Relaxed point defects in Bi4SiSe7 (P-3m1)

Each is one defect in a periodic cell, named by the atoms that it adds and removes. Nearby atoms may have rearranged, and its site needn't be the most stable one. Unless it was free, the lattice is the bulk crystal's, which may come from another functional.

One interstitial P atom (Bi28PSe49Si7, charge -1), relaxed in r2SCAN+rVV10:
85
Lattice="8.185 7.0884 0 10.2313 -3.5442 0 2.0463 3.5442 -22.798" pbc="T T T"
Si 10.13 3.489 -22.667
Se 16.2 4.731 -21.496
Se 4.077 4.804 -21.504
Se 10.148 8.117 -21.493
Se 10.37 1.251 -21.444
Se 8.241 4.662 -21.366
Se 12.144 4.702 -21.354
Se 14.224 8.409 -21.369
Bi 8.288 2.282 -19.49
Bi 12.281 2.391 -19.471
Bi 14.21 5.954 -19.474
Bi 3.922 2.406 -19.364
Bi 18.324 5.777 -19.366
Bi 10.238 5.858 -19.411
Bi 6.037 5.913 -19.328
Se 10.324 3.49 -17.857
Se 14.285 3.713 -17.859
Se 16.347 6.981 -17.901
Se 12.028 -0.04 -17.839
Se 8.097 7.028 -17.758
Se 12.25 7.18 -17.785
P 5.138 4.052 -17.646
Se 7.068 3.059 -17.201
Se 10.206 1.244 -14.873
Se 12.263 4.773 -14.856
Se 16.344 4.768 -14.863
Se 10.232 8.319 -14.871
Se 6.105 1.185 -14.789
Se 14.302 1.245 -14.797
Se 8.206 4.827 -14.773
Bi 12.242 2.417 -13.253
Bi 18.387 5.96 -13.322
Bi 4.048 2.406 -13.232
Bi 8.165 2.407 -13.245
Bi 14.282 5.937 -13.249
Bi 6.114 5.986 -13.22
Bi 10.223 5.983 -13.243
Se 8.166 0.041 -11.337
Se 12.228 0.04 -11.322
Se 6.11 3.591 -11.325
Se 10.19 3.602 -11.311
Se 14.266 3.569 -11.293
Se 12.267 7.137 -11.282
Se 8.166 7.155 -11.321
Bi 2.017 1.227 -9.37
Bi 6.115 1.219 -9.381
Bi 10.197 1.224 -9.389
Bi 14.286 1.219 -9.383
Bi 8.155 4.769 -9.38
Bi 12.243 4.764 -9.358
Bi 16.336 4.763 -9.388
Se 10.169 -1.14 -7.809
Se 4.057 2.396 -7.797
Se 8.145 2.413 -7.802
Se 12.229 2.391 -7.795
Se 16.316 2.406 -7.809
Se 14.285 5.947 -7.799
Se 10.176 5.956 -7.783
Se 12.241 -0.025 -5.167
Se 4.134 0.022 -5.131
Se 8.199 0.006 -5.091
Se 10.235 3.53 -5.132
Se 6.148 3.55 -5.133
Se 14.335 3.564 -5.131
Se 8.156 7.098 -5.139
Bi 10.246 1.186 -3.615
Bi 8.147 4.718 -3.575
Bi 6.112 1.144 -3.515
Bi 2.043 1.189 -3.537
Bi 14.319 1.175 -3.543
Bi 12.313 4.72 -3.502
Bi 16.373 4.67 -3.501
Se 10.241 -1.247 -1.61
Se 6.086 -1.147 -1.577
Se 16.29 2.301 -1.591
Se 4.031 2.386 -1.634
Se 12.325 2.39 -1.605
Se 8.207 2.454 -1.574
Se 10.269 5.873 -1.554
Si 14.198 3.205 -0.198
Si 6.397 3.501 -0.15
Si 10.318 -3.198 -0.104
Si 4.108 -0.252 -0.125
Si 12.493 -0.154 -0.137
Si 10.049 3.682 -0.067

One interstitial P atom (Bi28PSe49Si7, charge +1), loosely relaxed in r2SCAN+rVV10:
85
Lattice="8.185 7.0884 0 10.2313 -3.5442 0 2.0463 3.5442 -22.798" pbc="T T T"
Si 12.306 7.36 -22.725
Si 16.442 7.037 -22.585
P 15.086 2.424 -21.801
Se 8.196 4.808 -21.392
Se 10.261 8.262 -21.354
Se 10.107 1.17 -21.322
Se 12.25 4.649 -21.293
Se 16.572 4.969 -21.261
Se 14.271 8.222 -21.287
Se 3.441 4.364 -21.093
Bi 14.367 5.927 -19.455
Bi 8.151 2.398 -19.34
Bi 18.427 6.019 -19.27
Bi 6.121 5.968 -19.161
Bi 10.145 5.957 -19.17
Bi 4.094 2.26 -19.068
Bi 12.218 2.378 -19.082
Se 16.326 7.133 -17.762
Se 6.124 3.547 -17.671
Se 14.324 3.567 -17.67
Se 12.277 6.931 -17.666
Se 8.189 7.178 -17.657
Se 12.297 0.002 -17.567
Se 10.051 3.599 -17.636
Se 6.191 1.155 -14.936
Se 10.278 1.167 -14.932
Se 4.151 4.707 -14.915
Se 8.224 4.721 -14.913
Se 12.323 4.683 -14.924
Se 16.428 4.709 -14.936
Se 10.298 8.241 -14.921
Bi 4.139 2.342 -13.332
Bi 8.221 2.344 -13.341
Bi 12.315 2.335 -13.332
Bi 6.173 5.896 -13.327
Bi 10.27 5.886 -13.331
Bi 14.362 5.885 -13.348
Bi 18.462 5.891 -13.347
Se 8.222 -0.022 -11.411
Se 12.321 -0.033 -11.395
Se 6.171 3.523 -11.395
Se 10.263 3.518 -11.393
Se 14.347 3.515 -11.39
Se 8.225 7.068 -11.398
Se 12.326 7.057 -11.398
Bi 2.082 1.148 -9.459
Bi 10.266 1.147 -9.46
Bi 6.172 1.157 -9.454
Bi 8.217 4.701 -9.451
Bi 16.402 4.701 -9.468
Bi 14.358 1.153 -9.445
Bi 12.306 4.697 -9.446
Se 10.258 -1.221 -7.884
Se 4.118 2.322 -7.859
Se 8.214 2.336 -7.869
Se 12.296 2.328 -7.857
Se 6.155 5.898 -7.868
Se 10.241 5.875 -7.863
Se 14.342 5.89 -7.871
Se 8.373 -0.061 -5.21
Se 6.24 3.588 -5.188
Se 4.118 -0.137 -5.057
Se 12.356 -0.07 -5.141
Se 14.361 3.634 -5.138
Se 8.285 7.119 -5.069
Se 10.379 3.535 -5.049
Bi 14.449 1.211 -3.679
Bi 10.3 1.139 -3.587
Bi 6.271 1.184 -3.584
Bi 16.357 4.774 -3.607
Bi 2.129 1.192 -3.512
Bi 8.243 4.759 -3.502
Bi 12.291 4.761 -3.439
Se 4.419 2.444 -1.782
Se 6.251 -1.025 -1.589
Se 16.373 2.268 -1.599
Se 8.193 2.351 -1.573
Se 10.169 5.891 -1.467
Se 10.279 -1.213 -1.425
Se 12.329 1.967 -1.352
Si 6.356 3.624 -0.242
Si 7.903 0.038 -0.12
Si 11.572 0.199 -0.125
Si 4.15 0.75 -0.082
Si 8.063 6.916 -0.067

One interstitial P atom (Bi28PSe49Si7, charge +3), loosely relaxed in r2SCAN+rVV10:
85
Lattice="8.185 7.0884 0 10.2313 -3.5442 0 2.0463 3.5442 -22.798" pbc="T T T"
Si 20.056 7.095 -22.738
Si 16.323 6.918 -22.555
Si 8.236 7.305 -22.633
P 6.18 3.809 -21.431
Se 12.286 4.7 -21.387
Se 10.111 1.091 -21.255
Se 16.439 4.751 -21.264
Se 8.14 5.059 -21.268
Se 14.317 7.864 -21.271
Se 10.108 8.274 -21.257
Se 4.194 4.968 -21.232
Bi 18.424 5.916 -19.298
Bi 4.081 2.37 -19.217
Bi 8.105 2.358 -19.169
Bi 14.339 5.881 -19.179
Bi 12.256 2.332 -19.099
Bi 10.175 5.975 -19.124
Bi 6.11 5.995 -18.923
Se 12.267 7.133 -17.656
Se 16.315 7.118 -17.658
Se 12.295 -0.019 -17.637
Se 6.073 3.507 -17.562
Se 10.162 3.504 -17.639
Se 14.21 3.502 -17.487
Se 8.228 7.15 -17.524
Se 6.158 1.172 -14.894
Se 10.256 1.172 -14.913
Se 4.113 4.708 -14.887
Se 8.198 4.713 -14.907
Se 12.282 4.725 -14.905
Se 16.386 4.724 -14.911
Se 10.27 8.271 -14.894
Bi 4.104 2.358 -13.29
Bi 8.194 2.353 -13.316
Bi 12.282 2.356 -13.315
Bi 6.141 5.906 -13.313
Bi 10.228 5.907 -13.314
Bi 14.328 5.902 -13.316
Bi 18.428 5.902 -13.32
Se 8.188 -0.01 -11.389
Se 12.268 -0.008 -11.382
Se 6.148 3.539 -11.38
Se 10.234 3.539 -11.381
Se 14.322 3.541 -11.38
Se 8.187 7.09 -11.38
Se 12.275 7.075 -11.379
Bi 6.137 1.172 -9.45
Bi 14.318 1.175 -9.456
Bi 2.043 1.173 -9.44
Bi 10.224 1.175 -9.448
Bi 8.182 4.72 -9.448
Bi 12.272 4.718 -9.439
Bi 16.362 4.721 -9.448
Se 10.219 -1.186 -7.859
Se 4.088 2.363 -7.865
Se 8.166 2.36 -7.868
Se 12.257 2.357 -7.866
Se 6.111 5.902 -7.875
Se 10.207 5.903 -7.854
Se 14.306 5.897 -7.862
Se 4.115 0.009 -5.168
Se 8.23 -0.009 -5.193
Se 12.367 0.052 -5.161
Se 14.356 3.538 -5.162
Se 6.224 3.597 -5.152
Se 8.162 7.087 -5.163
Se 10.221 3.549 -5.144
Bi 14.349 1.222 -3.656
Bi 16.393 4.733 -3.652
Bi 2.089 1.206 -3.648
Bi 6.221 1.178 -3.614
Bi 8.186 4.743 -3.589
Bi 12.244 4.731 -3.571
Bi 10.223 1.21 -3.533
Se 4.072 2.264 -1.577
Se 8.243 2.289 -1.562
Se 12.263 2.33 -1.56
Se 6.003 -1.056 -1.498
Se 10.21 -1.132 -1.462
Se 16.449 2.483 -1.477
Se 10.426 6.011 -1.472
Si 4.115 0.075 -0.881
Si 8.389 0.231 -0.165
Si 12.072 -0.007 -0.094
Si 10.499 3.291 -0.001

One interstitial P atom (Bi28PSe49Si7, charge -2, atomic moments summing to 0.7 μB), loosely relaxed in r2SCAN+rVV10:
85
Lattice="8.185 7.0884 0 10.2313 -3.5442 0 2.0463 3.5442 -22.798" pbc="T T T"
Si 8.145 6.906 -22.723
Se 10.351 1.178 -21.526
Se 16.274 4.428 -21.53
Se 3.92 4.729 -21.539
Se 8.21 4.722 -21.489
Se 9.975 7.977 -21.482
Se 12.097 4.615 -21.445
Se 14.127 8.563 -21.295
Bi 8.235 2.277 -19.639
Bi 14.228 5.963 -19.647
Bi 18.242 5.71 -19.541
Bi 10.157 5.764 -19.416
Bi 11.935 9.348 -19.43
Bi 5.935 5.811 -19.34
Se 16.221 7.099 -18.061
Bi 12.59 2.097 -17.989
Se 8.087 7.028 -17.907
Se 12.281 7.038 -17.894
Se 10.116 3.372 -17.761
Se 14.688 4.042 -17.769
Se 11.817 -0.606 -17.662
P 4.801 3.975 -17.709
Se 7.07 3.6 -17.487
Se 6.17 1.29 -14.881
Se 10.283 1.272 -14.851
Se 12.308 4.805 -14.863
Se 16.441 4.825 -14.852
Se 14.373 1.322 -14.773
Se 8.254 4.882 -14.767
Se 10.3 8.331 -14.821
Bi 10.269 -1.08 -13.272
Bi 8.218 2.461 -13.285
Bi 14.36 6.015 -13.32
Bi 4.128 2.458 -13.239
Bi 12.309 2.478 -13.223
Bi 6.18 6.039 -13.186
Bi 10.289 6.018 -13.212
Se 8.2 0.082 -11.345
Se 12.297 0.083 -11.31
Se 6.169 3.639 -11.309
Se 10.22 3.616 -11.294
Se 14.325 3.652 -11.311
Se 8.232 7.194 -11.279
Se 12.335 7.193 -11.292
Bi 6.166 1.267 -9.36
Bi 10.234 1.267 -9.374
Bi 14.328 1.274 -9.377
Bi 12.284 4.809 -9.36
Bi 16.379 4.819 -9.365
Bi 2.072 1.274 -9.343
Bi 8.192 4.815 -9.349
Se 10.222 -1.112 -7.776
Se 8.194 2.45 -7.768
Se 12.258 2.438 -7.787
Se 4.118 2.457 -7.774
Se 16.343 2.454 -7.783
Se 10.228 5.992 -7.761
Se 14.308 5.985 -7.782
Se 8.153 -0.004 -5.197
Se 12.28 -0.007 -5.183
Se 14.238 3.526 -5.154
Se 8.139 6.976 -5.192
Se 4.106 -0.033 -5.132
Se 6.141 3.522 -5.104
Se 10.235 3.572 -5.099
Bi 2.01 1.139 -3.564
Bi 6.138 1.108 -3.638
Bi 10.274 1.197 -3.582
Bi 16.328 4.688 -3.624
Bi 14.235 1.185 -3.5
Bi 8.146 4.715 -3.546
Bi 12.283 4.686 -3.409
Se 10.17 -1.261 -1.681
Se 3.956 2.323 -1.711
Se 6.198 -1.268 -1.59
Se 8.228 2.252 -1.6
Se 12.18 2.292 -1.645
Se 16.297 2.434 -1.628
Se 10.187 5.946 -1.61
Si 10.241 -3.273 -0.231
Si 12.497 -0.17 -0.223
Si 14.717 3.729 -0.204
Si 8.117 0.019 -0.068
Si 3.654 -0.1 -0.009
Si 9.987 3.095 -0.046

One interstitial P atom (Bi28PSe49Si7, atomic moments summing to 0.6 μB), loosely relaxed in r2SCAN+rVV10:
85
Lattice="8.185 7.0884 0 10.2313 -3.5442 0 2.0463 3.5442 -22.798" pbc="T T T"
Si 10.138 3.517 -22.646
Se 4.054 4.801 -21.512
Se 16.199 4.763 -21.471
Se 10.132 8.093 -21.488
Se 10.366 1.247 -21.429
Se 12.135 4.692 -21.351
Se 14.232 8.383 -21.389
Se 8.232 4.679 -21.345
Bi 8.283 2.265 -19.512
Bi 12.276 2.386 -19.453
Bi 3.92 2.375 -19.397
Bi 18.317 5.812 -19.383
Bi 10.216 5.852 -19.386
Bi 6 5.968 -19.395
Bi 14.195 5.968 -19.435
Se 10.289 3.473 -17.851
Se 16.34 6.992 -17.892
Se 12.061 -0.051 -17.842
Se 14.278 3.72 -17.842
Se 8.054 7.027 -17.81
Se 12.24 7.188 -17.761
P 5.145 4.057 -17.704
Se 7.073 3.145 -17.208
Se 10.211 1.248 -14.89
Se 12.27 4.778 -14.869
Se 16.352 4.762 -14.876
Se 10.244 8.32 -14.884
Se 6.127 1.192 -14.812
Se 14.326 1.245 -14.813
Se 8.224 4.843 -14.773
Bi 4.063 2.41 -13.253
Bi 8.172 2.414 -13.251
Bi 12.248 2.419 -13.28
Bi 14.296 5.94 -13.272
Bi 18.397 5.961 -13.338
Bi 6.132 5.985 -13.225
Bi 10.237 5.991 -13.246
Se 8.175 0.046 -11.349
Se 12.243 0.038 -11.34
Se 6.12 3.592 -11.334
Se 10.209 3.599 -11.324
Se 14.274 3.572 -11.309
Se 12.285 7.147 -11.289
Se 8.178 7.157 -11.331
Bi 2.028 1.228 -9.378
Bi 6.127 1.224 -9.386
Bi 10.205 1.221 -9.396
Bi 14.297 1.217 -9.389
Bi 8.161 4.775 -9.388
Bi 12.251 4.769 -9.364
Bi 16.347 4.762 -9.399
Se 10.177 -1.141 -7.809
Se 4.066 2.392 -7.79
Se 8.165 2.42 -7.8
Se 12.24 2.392 -7.793
Se 16.322 2.409 -7.808
Se 14.297 5.947 -7.798
Se 10.185 5.958 -7.781
Se 4.132 -0.015 -5.108
Se 8.189 0.019 -5.066
Se 12.235 -0.04 -5.148
Se 6.152 3.535 -5.125
Se 10.237 3.525 -5.106
Se 14.331 3.561 -5.11
Se 8.144 7.089 -5.127
Bi 10.242 1.183 -3.603
Bi 8.138 4.718 -3.571
Bi 6.11 1.142 -3.503
Bi 2.03 1.173 -3.537
Bi 14.328 1.156 -3.542
Bi 12.306 4.722 -3.492
Bi 16.356 4.665 -3.5
Se 6.089 -1.158 -1.56
Se 10.265 -1.244 -1.574
Se 12.351 2.337 -1.557
Se 16.276 2.308 -1.572
Se 3.983 2.386 -1.609
Se 8.189 2.43 -1.554
Se 10.262 5.864 -1.534
Si 12.462 -0.131 -0.158
Si 14.188 3.216 -0.201
Si 10.317 -3.213 -0.103
Si 4.091 -0.266 -0.129
Si 6.375 3.496 -0.128
Si 10.017 3.652 -0.039

One interstitial P atom (Bi28PSe49Si7, charge +2, atomic moments summing to 0.6 μB), loosely relaxed in r2SCAN+rVV10:
85
Lattice="8.185 7.0884 0 10.2313 -3.5442 0 2.0463 3.5442 -22.798" pbc="T T T"
Si 13.971 3.464 -22.781
Si 16.321 6.862 -22.67
Si 12.06 0.152 -22.509
P 6.743 3.599 -21.37
Se 12.218 4.741 -21.393
Se 8.501 5.037 -21.434
Se 16.411 4.749 -21.312
Se 14.249 7.948 -21.296
Se 10.141 8.393 -21.307
Se 10.125 1.172 -21.246
Se 3.703 4.831 -21.236
Bi 18.369 5.896 -19.352
Bi 4.069 2.393 -19.254
Bi 12.19 2.317 -19.204
Bi 6.031 5.847 -19.215
Bi 14.33 5.877 -19.216
Bi 10.201 5.966 -19.079
Bi 8.171 2.349 -19.046
Se 12.243 -0.031 -17.69
Se 14.28 3.452 -17.653
Se 8.075 7.079 -17.684
Se 6.041 3.546 -17.589
Se 16.296 7.041 -17.634
Se 12.283 7.149 -17.642
Se 10.122 3.615 -17.546
Se 6.147 1.182 -14.892
Se 10.228 1.181 -14.911
Se 14.321 1.171 -14.89
Se 8.169 4.73 -14.885
Se 12.288 4.723 -14.909
Se 16.369 4.709 -14.901
Se 10.232 8.261 -14.91
Bi 4.077 2.359 -13.309
Bi 8.173 2.362 -13.308
Bi 12.267 2.356 -13.321
Bi 6.116 5.9 -13.298
Bi 10.221 5.905 -13.32
Bi 14.317 5.902 -13.316
Bi 18.403 5.902 -13.325
Se 8.171 -0.006 -11.387
Se 12.258 -0.006 -11.386
Se 6.116 3.531 -11.377
Se 10.219 3.54 -11.379
Se 14.294 3.542 -11.379
Se 8.177 7.09 -11.384
Se 12.265 7.078 -11.38
Bi 8.164 4.715 -9.452
Bi 16.347 4.719 -9.455
Bi 2.032 1.174 -9.444
Bi 6.119 1.173 -9.445
Bi 10.211 1.172 -9.449
Bi 14.303 1.171 -9.446
Bi 12.257 4.714 -9.438
Se 10.201 -1.194 -7.865
Se 8.154 2.357 -7.86
Se 12.237 2.351 -7.85
Se 16.335 2.361 -7.87
Se 10.189 5.905 -7.858
Se 14.296 5.896 -7.852
Se 4.072 2.363 -7.849
Se 8.259 -0.014 -5.164
Se 4.106 0.013 -5.128
Se 12.346 0.016 -5.1
Se 14.368 3.525 -5.125
Se 6.253 3.641 -5.109
Se 10.235 3.587 -5.117
Se 8.217 7.104 -5.122
Bi 6.219 1.186 -3.599
Bi 14.394 1.24 -3.559
Bi 16.42 4.723 -3.635
Bi 8.208 4.77 -3.557
Bi 12.271 4.753 -3.562
Bi 2.104 1.238 -3.526
Bi 10.262 1.196 -3.525
Se 6.124 -1.077 -1.585
Se 8.195 2.347 -1.569
Se 10.242 -1.098 -1.538
Se 4.161 2.2 -1.491
Se 12.279 2.348 -1.509
Se 16.32 2.386 -1.527
Se 10.533 6.026 -1.362
Si 4.27 0.021 -0.763
Si 8.257 0.298 -0.124
Si 10.496 3.392 -0.001
Si 6.279 3.835 -0.01

One interstitial Ni atom (Bi28NiSe49Si7, charge +2), loosely relaxed in r2SCAN+rVV10:
85
Lattice="8.185 7.0884 0 10.2313 -3.5442 0 2.0463 3.5442 -22.798" pbc="T T T"
Si 6.041 3.642 -22.655
Si 16.652 6.976 -22.748
Si 12.333 7.393 -22.734
Si 10.173 10.44 -22.671
Ni 5.402 6.314 -22.229
Se 7.867 4.839 -21.399
Se 10.244 0.992 -21.285
Se 12.409 4.703 -21.327
Se 16.437 4.791 -21.261
Se 10.318 8.338 -21.296
Se 14.257 8.327 -21.296
Se 4.084 4.635 -21.231
Bi 14.353 5.905 -19.381
Bi 8.172 2.362 -19.3
Bi 4.107 2.326 -19.228
Bi 12.325 2.356 -19.243
Bi 10.142 5.894 -19.203
Bi 18.472 5.944 -19.221
Bi 6.097 5.893 -19.112
Se 10.206 3.526 -17.712
Se 14.258 3.591 -17.655
Se 12.207 7.001 -17.74
Se 16.359 7.145 -17.739
Se 12.285 0.027 -17.646
Se 6.172 3.495 -17.635
Se 8.217 7.036 -17.622
Se 6.167 1.153 -14.923
Se 10.267 1.172 -14.92
Se 4.134 4.717 -14.922
Se 8.228 4.705 -14.907
Se 12.302 4.712 -14.911
Se 16.414 4.716 -14.935
Se 10.273 8.255 -14.911
Bi 8.206 2.343 -13.334
Bi 12.298 2.349 -13.334
Bi 4.118 2.354 -13.338
Bi 6.163 5.896 -13.339
Bi 10.252 5.893 -13.322
Bi 14.344 5.891 -13.341
Bi 18.443 5.9 -13.34
Se 8.205 -0.019 -11.396
Se 12.297 -0.016 -11.396
Se 6.155 3.531 -11.403
Se 10.244 3.521 -11.399
Se 14.343 3.52 -11.396
Se 8.194 7.082 -11.398
Se 12.305 7.073 -11.397
Bi 2.06 1.163 -9.462
Bi 6.154 1.166 -9.458
Bi 10.244 1.163 -9.451
Bi 8.197 4.709 -9.462
Bi 12.29 4.704 -9.459
Bi 16.377 4.71 -9.455
Bi 14.338 1.162 -9.448
Se 10.232 -1.203 -7.872
Se 4.093 2.333 -7.867
Se 12.283 2.344 -7.859
Se 8.188 2.352 -7.869
Se 6.14 5.893 -7.869
Se 10.226 5.886 -7.885
Se 14.308 5.898 -7.873
Se 4.053 -0.054 -5.065
Se 12.328 -0.051 -5.093
Se 8.256 -0.015 -5.144
Se 6.183 3.552 -5.115
Se 10.332 3.562 -5.095
Se 14.376 3.598 -5.102
Se 8.264 7.069 -5.093
Bi 6.237 1.163 -3.564
Bi 10.257 1.187 -3.552
Bi 8.236 4.721 -3.554
Bi 16.338 4.712 -3.572
Bi 2.044 1.181 -3.523
Bi 14.366 1.156 -3.529
Bi 12.279 4.781 -3.512
Se 8.143 2.264 -1.554
Se 4.218 2.397 -1.607
Se 6.311 -1.134 -1.534
Se 16.392 2.349 -1.503
Se 10.199 5.829 -1.513
Se 12.271 2.183 -1.441
Se 10.258 -0.957 -1.313
Si 8.021 0.121 -0.252
Si 6.018 3.451 -0.164
Si 11.801 0.33 -0.122

One interstitial Ni atom (Bi28NiSe49Si7, charge +4), loosely relaxed in r2SCAN+rVV10:
85
Lattice="8.185 7.0884 0 10.2313 -3.5442 0 2.0463 3.5442 -22.798" pbc="T T T"
Si 12.272 7.599 -22.686
Si 12.214 0.098 -22.412
Ni 5.525 5.597 -22.416
Se 7.732 4.717 -21.543
Se 12.475 4.546 -21.399
Se 16.238 4.49 -21.438
Se 14.187 8.58 -21.391
Se 10.316 8.402 -21.281
Se 10.331 1.131 -21.165
Se 3.899 4.664 -21.04
Bi 4.046 2.367 -19.165
Bi 8.138 2.402 -19.183
Bi 12.191 2.36 -19.188
Bi 14.343 5.848 -19.179
Bi 10.167 5.898 -19.164
Bi 18.41 5.964 -19.241
Bi 6.109 5.856 -19.042
Se 12.194 6.958 -17.665
Se 16.32 7.126 -17.653
Se 12.162 -0.031 -17.607
Se 10.092 3.561 -17.603
Se 14.321 3.626 -17.57
Se 8.231 7.063 -17.613
Se 6.111 3.508 -17.539
Se 6.142 1.159 -14.931
Se 10.227 1.181 -14.916
Se 14.32 1.186 -14.934
Se 8.188 4.722 -14.897
Se 12.276 4.714 -14.905
Se 16.402 4.723 -14.92
Se 10.25 8.253 -14.91
Bi 4.091 2.358 -13.339
Bi 8.175 2.358 -13.321
Bi 12.267 2.357 -13.326
Bi 6.131 5.906 -13.326
Bi 10.229 5.9 -13.312
Bi 14.32 5.897 -13.333
Bi 18.421 5.905 -13.324
Se 8.186 -0.012 -11.397
Se 12.282 -0.008 -11.39
Se 6.125 3.547 -11.393
Se 10.216 3.536 -11.386
Se 14.307 3.538 -11.382
Se 8.173 7.085 -11.389
Se 12.279 7.081 -11.4
Bi 2.041 1.171 -9.458
Bi 6.136 1.178 -9.467
Bi 10.225 1.172 -9.457
Bi 8.165 4.714 -9.457
Bi 16.354 4.715 -9.459
Bi 14.316 1.173 -9.444
Bi 12.262 4.72 -9.446
Se 10.217 -1.195 -7.873
Se 4.087 2.346 -7.855
Se 8.171 2.351 -7.871
Se 16.342 2.364 -7.86
Se 10.193 5.905 -7.861
Se 14.295 5.917 -7.87
Se 12.261 2.363 -7.848
Se 8.322 -0.024 -5.204
Se 12.367 -0.006 -5.217
Se 6.293 3.587 -5.158
Se 10.296 3.58 -5.204
Se 14.426 3.702 -5.154
Se 4.083 -0.006 -5.124
Se 8.223 7.129 -5.134
Bi 10.309 1.21 -3.696
Bi 14.435 1.238 -3.615
Bi 2.115 1.28 -3.625
Bi 8.272 4.714 -3.646
Bi 16.429 4.737 -3.62
Bi 6.291 1.159 -3.546
Bi 12.329 4.822 -3.544
Se 4.335 2.465 -1.749
Se 8.22 2.309 -1.557
Se 5.972 -1.026 -1.459
Se 16.319 2.295 -1.521
Se 12.437 2.056 -1.412
Se 10.455 6.06 -1.36
Se 10.279 -0.946 -1.315
Si 6.206 3.44 -0.302
Si 4.215 -0.23 -0.093
Si 12.066 0.12 -0.076
Si 8.463 0.24 -0.071
Si 14.413 2.993 -0.096

One interstitial Ni atom (Bi28NiSe49Si7), loosely relaxed in r2SCAN+rVV10:
85
Lattice="8.185 7.0884 0 10.2313 -3.5442 0 2.0463 3.5442 -22.798" pbc="T T T"
Si 6.085 3.96 -22.679
Si 7.811 6.953 -22.698
Si 20.42 7.057 -22.684
Si 12.337 7.464 -22.699
Ni 5.315 6.256 -22.321
Se 12.205 4.69 -21.365
Se 10.251 1.07 -21.322
Se 8.241 4.728 -21.343
Se 10.344 8.365 -21.279
Se 4.013 4.66 -21.187
Se 16.446 4.678 -21.213
Se 14.246 8.245 -21.246
Bi 14.303 5.926 -19.435
Bi 4.129 2.342 -19.251
Bi 8.165 2.367 -19.287
Bi 12.304 2.392 -19.27
Bi 10.207 5.938 -19.253
Bi 18.462 5.922 -19.287
Bi 6.142 5.938 -19.237
Se 16.322 7.054 -17.786
Se 12.257 0.018 -17.69
Se 6.203 3.513 -17.671
Se 14.304 3.527 -17.713
Se 10.177 3.551 -17.712
Se 12.284 7.018 -17.715
Se 8.205 7.072 -17.663
Se 6.179 1.143 -14.925
Se 10.259 1.152 -14.927
Se 4.139 4.689 -14.932
Se 8.225 4.697 -14.911
Se 12.313 4.689 -14.923
Se 16.411 4.693 -14.933
Se 10.28 8.239 -14.924
Bi 4.121 2.339 -13.337
Bi 8.206 2.33 -13.331
Bi 12.305 2.327 -13.343
Bi 6.159 5.88 -13.337
Bi 10.254 5.881 -13.331
Bi 14.349 5.877 -13.339
Bi 18.443 5.878 -13.341
Se 8.207 -0.039 -11.394
Se 12.295 -0.037 -11.395
Se 6.154 3.511 -11.391
Se 10.251 3.503 -11.395
Se 14.337 3.5 -11.393
Se 8.204 7.057 -11.394
Se 12.303 7.055 -11.392
Bi 12.293 4.688 -9.452
Bi 2.063 1.148 -9.45
Bi 6.154 1.148 -9.448
Bi 10.244 1.145 -9.444
Bi 14.338 1.145 -9.444
Bi 8.195 4.693 -9.45
Bi 16.379 4.686 -9.448
Se 10.229 -1.227 -7.865
Se 4.099 2.319 -7.857
Se 8.187 2.332 -7.862
Se 12.272 2.325 -7.856
Se 6.134 5.87 -7.857
Se 10.228 5.868 -7.869
Se 14.318 5.87 -7.863
Se 4.108 -0.057 -5.065
Se 8.23 -0.033 -5.147
Se 12.348 -0.031 -5.104
Se 14.354 3.549 -5.071
Se 10.275 3.585 -5.051
Se 8.234 7.037 -5.077
Se 6.208 3.554 -5.041
Bi 6.286 1.171 -3.559
Bi 2.049 1.205 -3.546
Bi 10.238 1.216 -3.522
Bi 14.324 1.221 -3.484
Bi 16.335 4.741 -3.488
Bi 8.233 4.77 -3.453
Bi 12.276 4.788 -3.436
Se 8.198 2.227 -1.57
Se 4.187 2.319 -1.601
Se 6.268 -1.248 -1.514
Se 10.258 -1.107 -1.508
Se 12.22 2.268 -1.53
Se 16.349 2.414 -1.499
Se 10.255 5.922 -1.462
Si 11.751 0.298 -0.201
Si 8.168 0.199 -0.14
Si 14.624 3.684 -0.108
